Relaxed structures from a DFT study of an O vacancy near the interface of amorphous SiO2 on amorphous InGaZnO4

They can include metastable forms and reference structures, such as a clean host or a free molecule. Learned potentials proposed many of the starting structures, and made any amorphous part.

A periodic cell (Ga20In20O149Si35Zn20), relaxed in r2SCAN:
244
Lattice="11 0 0 0 11 0 0 0 26.3236" pbc="T T T"
Si 9.331 10.09 0.108
O 4.773 10.297 0.087
O 7.639 9.974 0.194
O 9.769 0.566 0.434
O 6.728 1.895 0.362
O 1.589 7.475 0.536
Zn 8.843 2.161 0.629
O 4.661 3.754 0.56
Zn 0.483 5.789 0.608
Ga 6.299 0.169 0.754
O 2.193 2.506 0.759
O 2.121 10.434 0.838
In 5.444 5.791 0.946
O 9.58 6.026 1.023
O 6.703 7.45 1.151
O 10.036 9.049 1.165
In 8.687 7.585 1.938
Ga 0.96 8.743 1.921
Zn 3.033 3.887 2.009
In 1.924 1.013 2.239
O 9.064 3.232 2.21
O 1.094 4.735 2.206
O 6.091 10.81 2.52
O 4.351 5.401 2.697
Zn 4.65 9.408 2.739
Ga 10.714 3.619 2.881
O 2.73 8.475 2.86
O 10.977 7.497 3.099
O 6.04 2.848 3.19
O 0.77 10.271 3.164
O 0.472 2.026 3.361
O 3.537 10.951 3.363
Zn 7.9 2.496 3.536
O 3.177 2.561 3.491
Zn 3.703 7.004 3.749
O 8.2 8.57 3.699
Ga 5.607 4.518 3.818
O 7.067 5.638 3.932
Zn 0.831 5.925 3.91
Zn 7.432 10.306 3.915
In 5.068 1.224 4.057
Ga 2.271 9.856 4.193
O 8.589 0.833 4.291
O 5.17 8.228 4.252
O 10.399 4.55 4.505
In 10.675 0.623 4.711
In 9.991 8.186 4.829
O 2.457 6.14 4.929
Zn 6.857 7.413 4.885
Ga 2.622 2.23 5.227
O 6.17 10.891 5.314
In 8.444 4.966 5.42
O 1.801 0.591 5.452
O 4.832 4.604 5.489
O 7.336 3.17 5.599
O 2.741 9.025 5.735
O 10.718 9.822 5.772
O 8.617 6.99 5.891
O 4.313 1.909 5.991
Zn 5.04 9.316 5.999
O 0.232 6.994 6.129
O 10.132 1.898 6.341
O 1.928 3.58 6.334
Zn 10.926 3.684 6.323
Ga 3.214 5.02 6.29
In 7.941 1.266 6.429
Ga 1.924 7.558 6.529
Ga 5.694 3.529 6.789
O 6.243 7.927 6.908
O 9.526 4.77 7.277
O 8.286 10.445 7.338
In 2.107 10.518 7.299
O 3.057 6.422 7.44
Ga 10.077 6.601 7.568
Zn 10.142 9.82 7.645
O 4.304 10.193 7.624
O 6.225 1.905 7.709
O 6.669 4.898 7.742
Ga 4.633 1.003 7.774
Ga 7.594 8.81 7.793
O 4.064 3.952 7.945
O 1.605 8.633 8.18
O 2.847 1.305 8.341
Zn 10.425 1.683 8.334
O 9.285 8.122 8.315
O 0.401 0.037 8.447
Zn 5.798 6.646 8.431
Ga 2.449 3.106 8.456
O 8.546 2.191 8.577
Ga 8.018 4.001 8.691
O 0.614 3.245 8.782
O 0.461 6.146 8.816
In 2.374 6.967 9.405
O 4.412 7.656 9.479
O 6.878 9.054 9.488
Ga 6.971 1.495 9.694
Ga 10.866 4.668 9.706
O 5.173 0.727 9.77
O 9.044 5.031 9.835
In 4.84 9.64 9.794
Zn 4.884 4.127 9.862
Zn 0.925 9.598 9.94
O 6.663 3.318 10.096
O 3.135 3.104 10.297
O 6.377 6.186 10.461
O 3.586 5.59 10.616
O 2.808 10.108 10.644
O 10.282 10.222 10.731
In 2.932 1.134 10.758
In 8.419 9.333 10.82
O 7.871 0.538 10.999
O 1.424 7.972 11.097
Ga 8 5.75 11.279
Ga 4.853 6.827 11.311
O 9.556 2.621 11.418
O 0.667 4.931 11.373
Ga 10.247 0.902 11.56
Zn 2.539 4.332 11.67
O 9.014 7.267 11.652
O 1.049 1.481 11.789
O 4.764 8.662 11.936
In 7.631 3.395 12.245
In 0.141 6.885 12.334
Zn 10.69 3.708 12.55
In 2.69 9.033 12.634
O 5.602 2.735 12.712
O 7.542 9.372 12.733
O 3.494 1.043 12.82
Zn 7.809 0.363 13.046
O 4.583 6.227 13.128
O 9.848 0.059 13.26
O 5.881 0.113 13.425
Si 4.942 1.418 13.493
O 2.064 7.091 13.533
Ga 5.764 9.192 13.467
O 2.855 4.413 13.586
O 10.264 5.421 13.598
Zn 8.486 7.902 13.574
O 10.386 8.392 13.638
O 1.284 10.228 13.753
In 1.62 1.391 13.863
Si 3.183 6.009 13.923
O 8.167 2.119 13.955
Si 10.702 9.911 14.05
O 10.848 2.599 14.107
O 4.053 9.277 14.448
In 4.939 3.97 14.469
O 6.591 7.804 14.47
Si 9.435 2.496 14.918
O 4.65 2.013 14.952
O 6.478 5.104 15.008
Si 9.751 5.402 15.128
O 8.6 6.569 15.286
Si 6.931 6.558 15.448
O 9.116 3.979 15.507
O 3.544 5.9 15.544
O 10.264 10.032 15.613
O 1.926 1.837 15.798
Si 4.083 9.678 16.037
O 10.978 5.711 16.121
O 9.654 1.522 16.182
O 5.391 10.592 16.25
O 2.77 10.458 16.548
O 7.865 10.726 16.606
Si 9.456 10.987 16.632
O 4.452 3.892 16.858
Si 2.42 0.983 17.041
Si 3.536 5.243 17.043
O 6.555 6.94 16.976
O 4.315 8.395 16.982
Si 6.47 0.233 17.242
O 6.28 1.852 17.298
O 2.043 4.913 17.543
Si 0.517 5.485 17.61
O 3.714 1.576 17.841
Si 4.931 2.613 17.796
Si 5.279 7.431 17.839
O 4.318 6.149 18.124
O 9.994 10.716 18.127
O 1.293 0.954 18.199
O 0.527 6.954 18.288
O 10.58 4.49 18.474
O 6.335 10.69 18.767
Si 10.946 0.68 19.012
O 5.848 8.129 19.192
O 10.074 2.022 19.278
O 5.273 3.216 19.261
O 2.55 8.043 19.605
Si 1.092 7.347 19.736
Si 10.352 3.527 19.758
Si 5.835 9.626 19.864
O 4.289 9.891 20.276
O 0.318 0.008 20.426
O 3.127 4.091 20.444
O 0.116 8.386 20.494
Si 4.712 3.884 20.608
O 1.246 6.002 20.607
O 0.681 3.466 20.669
O 9.138 4.076 20.702
O 5.333 5.362 20.85
Si 3.298 8.764 20.854
Si 1.752 4.565 21.116
O 6.668 9.757 21.237
Si 0.594 9.706 21.321
O 4.059 7.615 21.717
O 2.158 9.515 21.718
O 5.014 2.973 21.908
Si 5.037 6.378 22.074
Si 8.843 3.945 22.29
O 7.563 3.005 22.541
O 6.481 6.954 22.461
O 1.904 4.691 22.712
O 10.809 9.839 22.704
O 8.909 8.033 22.84
Si 6.727 10.346 22.769
O 6.053 0.817 22.859
Si 6.11 2.417 22.96
O 10.179 3.412 23.027
O 8.552 5.398 23.005
O 8.311 10.592 23.061
Si 7.874 6.869 23.233
O 4.374 5.511 23.3
Si 9.422 9.479 23.402
O 6.085 9.354 23.85
Si 2.926 5.042 23.903
O 5.748 2.895 24.473
Si 10.588 3.435 24.603
O 2.4 6.347 24.723
O 2.977 3.686 24.803
O 7.621 6.921 24.843
O 0.753 2.344 24.858
O 9.686 9.442 24.986
O 2.86 9.08 25.1
O 3.009 0.916 25.153
O 10.93 4.929 25.187
O 9.154 3.173 25.352
Si 2.264 2.361 25.464
In 8.731 5.269 25.668
Si 2.787 7.566 25.725
In 6.22 8.452 25.66
Si 3.174 10.469 25.926
Si 5.947 3.212 26.054
O 4.343 7.269 26.198
O 6.884 4.547 26.272

A periodic cell (Ga20In20O149Si35Zn20, charge +2), relaxed in r2SCAN:
244
Lattice="11 0 0 0 11 0 0 0 26.3236" pbc="T T T"
Si 9.323 10.073 0.142
O 4.769 10.277 0.083
O 7.633 9.957 0.244
O 6.734 1.888 0.363
O 9.781 0.539 0.492
O 4.667 3.737 0.544
O 1.573 7.476 0.524
Zn 8.856 2.143 0.559
Zn 0.465 5.794 0.585
Ga 6.289 0.163 0.738
O 2.186 2.513 0.742
O 2.124 10.425 0.823
In 5.417 5.78 0.896
O 9.556 6.013 1.011
O 6.645 7.456 1.163
O 10.02 9.023 1.202
In 8.626 7.565 1.9
Ga 0.936 8.725 1.901
Zn 3.04 3.875 1.973
In 1.912 1.005 2.197
O 9.085 3.21 2.163
O 1.086 4.732 2.204
O 6.053 10.825 2.515
O 4.329 5.413 2.683
Zn 4.605 9.404 2.681
Ga 10.713 3.611 2.856
O 2.718 8.465 2.85
O 0.001 7.47 3.114
O 0.755 10.272 3.135
O 6.039 2.87 3.193
O 0.509 2.046 3.387
Zn 7.883 2.455 3.418
O 3.509 10.948 3.366
O 3.183 2.566 3.481
O 8.177 8.532 3.705
Ga 5.579 4.538 3.8
Zn 3.683 7.006 3.752
O 7.045 5.653 3.944
Zn 0.85 5.89 3.874
Zn 7.411 10.281 3.85
In 5.035 1.241 4.012
O 8.569 0.825 4.233
O 5.148 8.259 4.25
Ga 2.245 9.842 4.174
O 10.376 4.504 4.519
In 10.651 0.598 4.624
In 9.973 8.113 4.808
Zn 6.838 7.426 4.875
O 2.422 6.15 4.976
Ga 2.555 2.21 5.189
O 6.2 10.947 5.299
In 8.424 4.929 5.37
O 1.752 0.569 5.456
O 4.811 4.637 5.484
O 7.291 3.165 5.644
O 2.68 9.006 5.722
O 10.658 9.798 5.695
O 8.618 6.949 5.94
Zn 5.039 9.365 5.948
O 4.27 1.923 5.957
O 0.194 6.986 6.194
In 7.854 1.187 6.348
O 1.846 3.556 6.323
Zn 10.831 3.56 6.301
Ga 3.167 4.97 6.287
O 10.053 1.749 6.386
Ga 1.918 7.523 6.531
Ga 5.672 3.518 6.749
O 6.176 7.949 6.899
O 9.427 4.669 7.302
O 8.19 10.277 7.344
In 2.071 10.47 7.295
O 3.192 6.439 7.441
Zn 10.045 10.147 7.447
Ga 9.992 6.495 7.537
O 4.275 10.187 7.573
Ga 4.524 1.007 7.689
O 6.171 1.857 7.671
O 3.986 3.927 7.896
O 6.501 4.862 7.868
Zn 5.269 6.614 8.032
Ga 7.483 8.689 7.968
O 1.574 8.587 8.163
O 2.752 1.296 8.29
Zn 10.354 1.698 8.436
O 0.348 0.008 8.463
Ga 2.388 3.092 8.454
O 8.472 2.196 8.606
O 8.784 7.477 8.641
Ga 7.984 4.026 8.716
O 0.431 6.122 8.801
O 0.563 3.216 8.865
In 2.341 7.024 9.444
Ga 6.797 1.535 9.512
O 4.427 7.693 9.486
O 5.035 0.767 9.679
O 6.92 9.203 9.666
Zn 4.904 4.226 9.784
Ga 10.864 4.681 9.766
In 4.811 9.678 9.804
O 9.019 4.952 9.986
Zn 0.826 9.657 9.961
O 6.631 3.325 10.178
O 3.136 3.122 10.269
Ga 8.212 6.642 10.302
O 2.727 10.125 10.51
O 3.635 5.629 10.57
O 6.493 6.199 10.624
In 2.991 1.143 10.724
O 10.285 10.529 10.842
O 7.521 0.766 11.038
O 1.375 8.059 11.089
In 8.357 9.804 11.066
Ga 4.935 6.878 11.305
O 0.679 5.004 11.41
O 9.67 2.624 11.568
Zn 2.557 4.375 11.621
O 9.102 7.596 11.584
Ga 10.538 1.012 11.918
O 4.816 8.744 11.941
In 7.621 2.622 12.044
O 1.299 1.611 12.071
In 0.169 6.986 12.392
O 3.803 0.476 12.537
In 2.751 9.206 12.612
Zn 10.741 3.845 12.672
O 5.646 2.603 12.865
O 7.595 9.547 12.983
O 4.569 6.261 13.078
O 9.905 0.088 13.47
Si 4.884 1.243 13.45
O 2.827 4.471 13.542
O 2.084 7.175 13.513
Zn 8.492 7.897 13.547
Ga 5.747 9.213 13.548
O 10.155 5.521 13.58
O 10.412 8.435 13.76
O 1.355 10.306 13.845
O 5.952 0.14 13.919
Si 3.187 6.07 13.889
Zn 7.911 0.202 14.052
In 1.816 1.518 14.147
O 8.244 2.138 14.077
O 10.918 2.671 14.181
Si 10.807 9.926 14.213
O 6.556 7.709 14.333
In 4.837 3.92 14.439
O 4.042 9.25 14.502
O 3.958 1.98 14.588
O 6.438 5.021 14.922
Si 9.522 2.578 15.019
Si 9.726 5.487 15.149
O 8.527 6.588 15.285
Si 6.856 6.495 15.368
O 3.567 5.876 15.504
O 9.157 4.049 15.574
O 10.366 10.066 15.776
O 1.649 1.779 16.13
O 10.972 5.831 16.098
Si 4.022 9.604 16.104
O 9.705 1.582 16.27
O 5.375 10.43 16.399
O 7.876 10.83 16.41
O 2.747 10.45 16.59
Si 9.489 0.049 16.711
O 4.381 3.798 16.77
O 6.449 6.921 16.869
Si 3.517 5.203 17.001
O 4.162 8.285 17.007
Si 6.485 0.198 17.233
O 6.166 1.8 17.193
Si 2.327 0.888 17.257
O 2.013 4.907 17.472
Si 0.514 5.546 17.588
Si 4.87 2.582 17.81
Si 5.224 7.38 17.819
O 3.657 1.548 17.942
O 4.33 6.044 18.109
O 9.835 10.772 18.246
O 0.595 7.004 18.275
O 10.556 4.564 18.444
O 1.295 0.677 18.479
O 6.545 10.673 18.759
O 5.865 8.126 19.113
Si 10.846 0.661 19.172
O 5.295 3.25 19.213
O 10.087 2.086 19.263
O 2.624 8.107 19.568
Si 10.346 3.599 19.735
Si 1.181 7.388 19.719
Si 5.931 9.61 19.827
O 4.388 9.945 20.202
O 3.141 4.014 20.432
O 0.198 8.403 20.497
O 0.047 0.022 20.63
O 0.679 3.527 20.628
Si 4.733 3.896 20.588
O 1.377 6.034 20.563
O 9.142 4.142 20.694
O 5.283 5.405 20.814
Si 3.357 8.86 20.807
Si 1.789 4.574 21.089
O 6.739 9.701 21.215
Si 0.607 9.71 21.381
O 2.215 9.666 21.621
O 4.094 7.707 21.7
O 5.089 2.986 21.872
Si 5.022 6.424 22.047
Si 8.869 3.962 22.283
O 6.488 6.944 22.439
O 7.618 2.989 22.532
O 1.909 4.69 22.688
Si 6.816 10.333 22.733
O 6.132 0.802 22.798
O 10.93 9.674 22.829
Si 6.164 2.402 22.93
O 8.924 7.998 22.866
O 10.221 3.44 22.996
O 8.409 10.567 23.009
O 8.543 5.383 23.056
Si 7.859 6.862 23.244
O 4.356 5.556 23.273
Si 9.47 9.429 23.431
O 6.169 9.371 23.84
Si 2.921 5.055 23.88
O 5.775 2.862 24.449
Si 10.607 3.433 24.575
O 2.373 6.345 24.71
O 0.765 2.339 24.838
O 2.987 3.698 24.786
O 7.584 6.915 24.854
O 9.655 9.417 25.027
O 3.026 0.922 25.149
O 2.85 9.082 25.078
O 10.932 4.92 25.189
O 9.161 3.157 25.303
Si 2.276 2.369 25.439
In 8.73 5.255 25.629
In 6.208 8.453 25.642
Si 2.768 7.567 25.702
Si 3.171 10.466 25.904
Si 5.956 3.198 26.027
O 4.324 7.269 26.175
O 6.886 4.535 26.259

A periodic cell (Ga20In20O149Si35Zn20, charge +1, net moment 1 μB), relaxed in r2SCAN:
244
Lattice="11 0 0 0 11 0 0 0 26.3236" pbc="T T T"
Si 9.317 10.102 0.117
O 7.623 9.981 0.205
O 4.71 10.285 0.193
O 6.71 1.903 0.366
O 9.755 0.569 0.484
O 1.576 7.47 0.545
Zn 8.825 2.169 0.63
O 4.645 3.764 0.569
Zn 0.478 5.788 0.602
Ga 6.281 0.177 0.746
O 2.156 2.52 0.763
O 2.036 10.424 0.837
In 5.436 5.8 0.939
O 9.578 6.016 1.049
O 6.713 7.447 1.167
O 10.024 9.049 1.167
Ga 0.926 8.775 1.899
Zn 3.028 3.898 1.989
In 8.695 7.584 1.964
In 1.861 1.03 2.224
O 9.069 3.232 2.22
O 1.086 4.756 2.234
O 6.082 10.864 2.523
Zn 4.598 9.459 2.634
O 4.334 5.439 2.697
O 2.672 8.502 2.85
Ga 10.7 3.648 2.907
O 10.938 7.528 3.125
O 6.049 2.907 3.202
O 0.723 10.307 3.176
O 3.495 10.982 3.323
O 0.496 2.082 3.437
Zn 7.895 2.509 3.535
O 3.191 2.592 3.481
Zn 3.672 7.046 3.719
O 8.196 8.589 3.732
Ga 5.59 4.569 3.815
Zn 0.814 5.957 3.896
Zn 7.403 10.331 3.908
In 5.029 1.271 4
O 7.052 5.695 3.965
O 5.133 8.297 4.171
Ga 2.246 9.882 4.175
O 8.582 0.848 4.294
O 10.355 4.594 4.531
In 10.664 0.626 4.725
Zn 6.82 7.483 4.834
In 9.988 8.211 4.872
O 2.428 6.201 4.951
Ga 2.579 2.262 5.194
O 6.129 10.963 5.292
O 1.804 0.61 5.449
In 8.404 5.024 5.447
O 4.806 4.656 5.483
O 7.316 3.199 5.637
O 2.736 9.051 5.718
O 10.784 9.825 5.814
Zn 4.987 9.394 5.911
O 4.293 1.972 5.975
O 8.617 7.051 5.995
O 0.235 7.01 6.193
O 1.879 3.613 6.296
Zn 10.875 3.691 6.319
Ga 3.169 5.018 6.266
In 7.91 1.261 6.409
O 10.111 1.897 6.359
Ga 1.953 7.569 6.516
Ga 5.646 3.515 6.747
O 6.172 7.971 6.805
O 8.272 10.358 7.162
O 9.46 4.789 7.32
In 2.053 10.516 7.283
O 3.204 6.472 7.419
Ga 10.062 6.627 7.609
O 4.275 10.192 7.599
Ga 4.564 1.003 7.709
O 6.173 1.883 7.709
O 6.563 4.929 7.723
Ga 7.54 8.776 7.748
Zn 10.091 9.836 7.653
O 4.004 3.974 7.929
Zn 5.348 6.618 8.001
O 1.623 8.613 8.184
O 2.804 1.306 8.314
Zn 10.386 1.685 8.35
O 9.228 8.125 8.446
O 0.366 0.024 8.463
O 8.489 2.195 8.547
Ga 2.428 3.098 8.483
Ga 7.985 4.041 8.62
O 0.595 3.238 8.78
O 0.458 6.123 8.844
In 2.364 6.997 9.428
O 6.905 9.239 9.435
O 4.47 7.627 9.468
Ga 6.852 1.53 9.601
O 5.093 0.735 9.758
Zn 4.872 4.219 9.829
Ga 10.88 4.636 9.754
In 4.833 9.632 9.764
O 9.037 4.936 9.885
O 6.629 3.385 10.044
Zn 0.916 9.641 9.965
O 3.149 3.108 10.302
O 3.576 5.623 10.623
O 2.799 10.099 10.619
O 6.408 6.122 10.703
In 8.515 9.053 10.703
O 10.19 10.262 10.684
In 3.038 1.123 10.773
O 1.403 7.995 11.117
O 7.672 0.931 11.15
Ga 8.049 5.698 11.277
Ga 4.864 6.843 11.342
O 9.735 2.623 11.371
O 0.709 4.919 11.404
Ga 10.364 0.882 11.605
Zn 2.589 4.325 11.693
O 9.094 7.167 11.667
O 1.15 1.404 11.829
O 4.758 8.698 11.905
In 7.665 2.925 12.015
In 0.21 6.843 12.4
Zn 10.756 3.705 12.614
In 2.71 9.04 12.646
O 7.548 9.3 12.559
O 5.631 2.686 12.745
O 3.573 0.932 12.839
Zn 7.873 0.216 13.053
O 4.584 6.332 13.156
O 9.886 0.012 13.255
Ga 5.773 9.161 13.444
O 5.966 0.055 13.519
Si 5.004 1.352 13.529
O 2.941 4.415 13.594
O 10.212 5.388 13.595
O 2.065 7.072 13.564
Zn 8.507 7.923 13.578
O 10.395 8.371 13.639
O 1.308 10.197 13.795
In 1.702 1.351 13.905
O 8.231 2.051 13.929
Si 3.22 6.019 13.957
O 10.892 2.55 14.116
Si 10.73 9.878 14.082
In 4.987 3.915 14.514
O 6.679 7.854 14.47
O 4.076 9.251 14.455
Si 9.467 2.454 14.917
O 6.496 5.141 14.905
O 4.665 1.962 14.971
Si 9.741 5.365 15.149
O 8.616 6.547 15.325
Si 6.949 6.565 15.438
O 9.118 3.931 15.505
O 3.566 5.897 15.57
O 10.253 9.991 15.627
O 1.96 1.858 15.822
Si 4.092 9.661 16.047
O 10.998 5.661 16.106
O 9.684 1.484 16.182
O 5.401 10.563 16.289
O 2.78 10.464 16.528
O 7.873 10.712 16.629
Si 9.464 10.96 16.656
O 4.482 3.88 16.857
O 6.523 6.919 16.952
O 4.291 8.374 16.994
Si 2.44 0.979 17.06
Si 3.55 5.226 17.063
Si 6.481 0.217 17.273
O 6.293 1.838 17.315
O 2.055 4.885 17.544
Si 0.528 5.46 17.608
Si 4.949 2.603 17.819
Si 5.269 7.419 17.848
O 3.731 1.568 17.864
O 4.324 6.128 18.149
O 10.014 10.692 18.142
O 1.304 0.939 18.203
O 0.533 6.935 18.273
O 10.585 4.472 18.47
O 6.35 10.688 18.8
Si 10.959 0.67 19.023
O 5.859 8.123 19.186
O 10.081 2.009 19.273
O 5.279 3.225 19.274
O 2.543 8.022 19.605
Si 1.079 7.338 19.729
Si 10.355 3.514 19.759
Si 5.831 9.613 19.881
O 4.278 9.871 20.267
O 0.331 0.009 20.439
O 3.129 4.12 20.444
O 0.105 8.388 20.476
Si 4.71 3.893 20.62
O 1.214 5.997 20.61
O 0.686 3.456 20.671
O 9.137 4.061 20.697
O 5.352 5.361 20.873
Si 3.288 8.747 20.854
Si 1.744 4.568 21.118
Si 0.589 9.696 21.323
O 6.64 9.735 21.268
O 4.052 7.603 21.721
O 2.151 9.492 21.723
O 4.992 2.973 21.917
Si 5.035 6.377 22.091
Si 8.832 3.943 22.284
O 7.546 3.011 22.541
O 6.467 6.97 22.498
O 1.898 4.692 22.716
O 10.8 9.834 22.703
Si 6.708 10.349 22.788
O 6.039 0.822 22.866
O 8.903 8.036 22.856
Si 6.096 2.422 22.963
O 10.165 3.409 23.029
O 8.546 5.399 22.994
O 8.295 10.593 23.07
Si 7.875 6.865 23.24
O 4.369 5.507 23.315
Si 9.414 9.487 23.407
Si 2.919 5.034 23.907
O 6.059 9.386 23.895
O 5.733 2.903 24.478
Si 10.572 3.429 24.602
O 2.395 6.332 24.743
O 2.963 3.675 24.806
O 0.733 2.333 24.859
O 7.632 6.914 24.855
O 9.68 9.469 24.993
O 2.843 9.076 25.116
O 2.993 0.909 25.186
O 10.918 4.92 25.198
O 9.137 3.171 25.355
Si 2.242 2.358 25.465
In 8.728 5.267 25.686
Si 2.776 7.559 25.735
In 6.239 8.434 25.667
Si 3.131 10.459 25.953
Si 5.931 3.22 26.055
O 4.337 7.28 26.212
O 6.873 4.55 26.284

A periodic cell (Ga20In20O149Si35Zn20), relaxed in r2SCAN:
244
Lattice="11 0 0 0 11 0 0 0 26.3236" pbc="T T T"
Si 9.31 10.105 0.12
O 7.617 9.989 0.209
O 4.71 10.296 0.162
O 6.7 1.905 0.354
O 9.75 0.576 0.47
Zn 8.811 2.168 0.645
O 4.634 3.768 0.563
Zn 0.471 5.789 0.619
O 1.564 7.474 0.554
Ga 6.266 0.182 0.749
O 2.135 2.529 0.765
O 2.04 10.445 0.84
In 5.421 5.803 0.951
O 9.574 6.021 1.063
O 6.723 7.431 1.151
O 10.02 9.05 1.161
Ga 0.895 8.773 1.929
Zn 2.988 3.912 2
In 8.697 7.588 1.987
In 1.834 1.038 2.234
O 9.033 3.236 2.225
O 1.052 4.759 2.249
O 6.047 10.867 2.518
O 4.286 5.442 2.686
Zn 4.564 9.468 2.662
Ga 10.66 3.652 2.926
O 2.618 8.508 2.87
O 10.884 7.538 3.15
O 6.007 2.91 3.18
O 0.688 10.321 3.174
O 3.461 10.979 3.337
O 0.457 2.082 3.446
O 3.147 2.583 3.464
Zn 7.86 2.546 3.571
Zn 3.617 7.045 3.726
O 8.174 8.632 3.708
Ga 5.554 4.573 3.801
O 7.014 5.699 3.93
Zn 0.745 5.959 3.931
Zn 7.373 10.358 3.925
In 4.997 1.278 3.998
O 5.093 8.28 4.152
Ga 2.196 9.9 4.205
O 8.552 0.869 4.303
O 10.303 4.6 4.537
In 10.626 0.63 4.749
Zn 6.789 7.504 4.806
In 9.934 8.236 4.909
O 2.373 6.206 4.957
Ga 2.54 2.263 5.185
O 6.073 10.957 5.282
O 1.776 0.606 5.452
O 4.756 4.654 5.459
In 8.344 5.066 5.468
O 7.295 3.206 5.597
O 2.715 9.044 5.728
O 10.819 9.819 5.827
O 8.512 7.104 5.947
Zn 4.932 9.395 5.908
O 4.254 1.978 5.952
O 0.176 7.011 6.223
O 1.832 3.617 6.266
Zn 10.826 3.692 6.35
Ga 3.128 5.018 6.267
In 7.895 1.283 6.439
O 10.079 1.89 6.387
Ga 1.905 7.573 6.531
Ga 5.621 3.525 6.72
O 6.117 8 6.787
O 8.296 10.314 7.014
O 9.431 4.827 7.295
In 2.018 10.515 7.307
O 3.172 6.477 7.415
O 6.554 4.977 7.625
O 4.243 10.206 7.601
Ga 4.54 1.015 7.696
O 6.138 1.907 7.674
Ga 10.088 6.599 7.699
Ga 7.514 8.795 7.692
Zn 10.074 9.843 7.674
O 3.945 3.966 7.891
Zn 5.346 6.626 7.976
O 1.583 8.607 8.193
O 2.775 1.31 8.291
Zn 10.324 1.694 8.411
O 9.191 8.102 8.441
O 0.331 0.039 8.492
O 8.431 2.231 8.545
Ga 2.365 3.087 8.456
Ga 7.933 4.106 8.641
O 0.541 3.257 8.716
O 0.488 6.092 8.882
In 2.393 7 9.442
O 4.486 7.634 9.441
O 6.926 9.373 9.361
O 5.069 0.777 9.746
Ga 6.807 1.629 9.65
In 4.852 9.647 9.746
Zn 4.766 4.157 9.775
Ga 10.849 4.6 9.792
O 9.034 4.999 9.843
O 6.54 3.493 9.948
Zn 0.875 9.617 9.997
O 3.068 3.103 10.283
O 3.68 5.614 10.628
In 8.462 8.78 10.639
O 2.804 10.081 10.572
O 6.68 6.555 10.748
O 10.098 10.162 10.657
In 3.041 1.106 10.768
O 1.43 7.976 11.12
O 7.614 1.127 11.214
O 9.843 2.563 11.265
Ga 4.984 6.861 11.311
O 0.749 4.89 11.403
Ga 8.051 5.555 11.43
Ga 10.368 0.802 11.551
Zn 2.628 4.348 11.701
O 9.187 7.058 11.721
O 1.171 1.264 11.818
O 4.772 8.721 11.885
In 7.719 3.084 12.123
In 0.253 6.809 12.419
O 7.568 9.282 12.498
Zn 10.757 3.648 12.581
In 2.744 9.038 12.626
O 3.594 0.887 12.836
O 5.619 2.67 12.753
Zn 7.893 0.214 12.957
O 4.663 6.351 13.135
O 9.917 10.967 13.234
Ga 5.819 9.144 13.415
O 6 0.033 13.519
Si 5.026 1.323 13.529
O 2.134 7.074 13.544
Zn 8.541 7.901 13.524
O 3.019 4.434 13.593
O 10.344 5.325 13.632
O 10.43 8.327 13.678
O 1.337 10.147 13.82
In 1.709 1.291 13.89
O 8.27 2.002 13.946
Si 3.304 6.04 13.943
O 10.923 2.503 14.099
Si 10.748 9.844 14.081
In 5.022 3.877 14.494
O 6.738 7.84 14.453
O 4.125 9.225 14.457
Si 9.506 2.415 14.917
O 4.687 1.923 14.98
O 6.473 5.133 15.002
Si 9.795 5.326 15.148
O 8.656 6.496 15.298
Si 6.998 6.561 15.439
O 9.167 3.895 15.508
O 3.603 5.931 15.568
O 10.268 9.976 15.628
O 1.978 1.826 15.806
Si 4.135 9.647 16.04
O 0.023 5.65 16.135
O 9.738 1.468 16.202
O 5.436 10.558 16.297
O 2.818 10.443 16.527
O 7.904 10.717 16.666
Si 9.496 10.946 16.662
O 4.483 3.87 16.845
Si 2.469 0.958 17.044
Si 3.597 5.246 17.048
O 6.611 6.98 16.955
O 4.334 8.374 17.01
Si 6.503 0.223 17.281
O 6.312 1.844 17.325
O 2.106 4.934 17.567
Si 0.562 5.46 17.625
Si 4.957 2.603 17.807
Si 5.335 7.427 17.842
O 3.75 1.557 17.859
O 4.412 6.119 18.134
O 10.052 10.665 18.149
O 1.338 0.919 18.198
O 0.518 6.933 18.299
O 10.643 4.448 18.487
O 6.354 10.701 18.814
Si 10.996 0.65 19.018
O 5.897 8.125 19.199
O 10.116 1.988 19.278
O 5.274 3.229 19.268
O 2.54 8.002 19.619
Si 1.071 7.331 19.749
Si 10.388 3.49 19.767
Si 5.843 9.615 19.883
O 4.284 9.853 20.267
O 0.371 0.003 20.442
O 3.137 4.147 20.455
O 0.107 8.387 20.502
Si 4.716 3.894 20.617
O 1.193 5.99 20.631
O 0.705 3.436 20.699
O 9.155 4.036 20.688
O 5.378 5.35 20.889
Si 3.296 8.731 20.857
Si 1.748 4.568 21.134
Si 0.606 9.695 21.337
O 6.644 9.745 21.275
O 4.057 7.587 21.724
O 2.166 9.477 21.738
O 4.989 2.961 21.909
Si 5.046 6.369 22.1
Si 8.835 3.946 22.273
O 7.541 3.023 22.534
O 6.47 6.979 22.507
O 1.9 4.699 22.73
O 10.812 9.847 22.713
O 8.907 8.05 22.847
Si 6.718 10.356 22.794
O 6.046 0.827 22.878
Si 6.094 2.428 22.962
O 10.156 3.413 23.036
O 8.554 5.413 22.952
O 8.306 10.607 23.064
Si 7.887 6.871 23.233
O 4.375 5.504 23.325
Si 9.419 9.496 23.407
Si 2.921 5.042 23.921
O 6.079 9.387 23.899
O 5.728 2.916 24.472
Si 10.562 3.438 24.61
O 2.398 6.343 24.748
O 2.957 3.682 24.814
O 7.651 6.913 24.847
O 0.725 2.344 24.856
O 9.67 9.471 24.994
O 2.827 9.085 25.122
O 2.982 0.921 25.18
O 10.908 4.93 25.203
O 9.13 3.178 25.367
Si 2.231 2.366 25.471
In 8.719 5.271 25.712
Si 2.767 7.57 25.748
In 6.243 8.435 25.674
Si 3.124 10.472 25.953
Si 5.92 3.226 26.053
O 4.329 7.293 26.224
O 6.859 4.557 26.282
